Crystal record: Zr3C2O (C2/m)

The starting structure is a guess, made by putting other elements into another crystal's structure, and relaxing or resizing it with learned potentials.

Method
Our DFT code relaxed the cell in r2SCAN, with our DFT code's soft PAW datasets, plane waves to 500 eV, Gaussian smearing of 0.1 eV. That geometry also served for the hybrid HSE06 (our DFT code). A copy was also relaxed with PBEsol (our DFT code) and the machine-learned potential SevenNet-0.

Computing times, on virtual CPUs of a shared AMD EPYC server
Method | k-points | One run
r2SCAN (our DFT code) | 7×7×7 | 95 s on 1 CPU
r2SCAN (VASP) | 7×7×7 | not given
PBEsol (our DFT code) | 7×7×7 | 73 s on 1 CPU
r2SCAN (our DFT code, second run) | 7×7×7 | 68 s on 1 CPU
HSE06 (our DFT code) | 7×7×7 | 64 s on 8 CPUs
HISS (our DFT code) | 7×7×7 | 82 s on 8 CPUs
SevenNet-0 | n/a | under 1 s on 1 CPU
One run is the wall time to compute the 12-atom cell from scratch, at fixed geometry with those k-points, plus any analysis of its bands, orbitals and charges, which differs between methods.

The formation energy's elemental references include diamond-cubic C. HSE06 tends to make a metal's bands too wide and its moments too large, so a GGA is often nearer to measurement. The density of states is a broadened average over interpolated bands, and can be 20% or more from the value at the Fermi level itself.

Properties
Property | r2SCAN | HSE06 | PBEsol | SevenNet-0
Formation energy (eV/atom) | −1.735 | n/a | −1.619 | −1.522
Volume per atom (Å³) | 12.79 | n/a | 12.46 | 12.92
Bulk modulus (GPa) | n/a | n/a | 226 | 215
Density of states within 0.4 eV of E_F (states/eV per atom) | 0.26 | 0.22 | 0.27 | n/a
Shear modulus (GPa) | n/a | n/a | 151 | 103
Debye temperature from elasticity (K) | n/a | n/a | 663 | 555

It has no band gap in r2SCAN, and the states at the Fermi level are mainly Zr d. It has none in HSE06 or HISS either.

Stability
At 0 K, PBEsol finds no imaginary vibration at the zone centre.

Structure
The crystal is monoclinic (C2/m). Its primitive cell in extended XYZ format, in Å:
12
Lattice="2.8605 -4.9558 0.0002 2.8605 4.9558 0.0002 -1.9151 0 5.4111" pbc="T T T"
C 0 0 0
C 1.903 0 2.706
C 2.861 -1.645 0
C 2.861 1.645 0
O 1.903 -3.31 2.706
O 1.903 3.31 2.706
Zr 0.049 0 4.094
Zr 3.757 0 1.318
Zr 2.825 -1.603 4.128
Zr 0.981 1.603 1.284
Zr 0.981 -1.603 1.284
Zr 2.825 1.603 4.128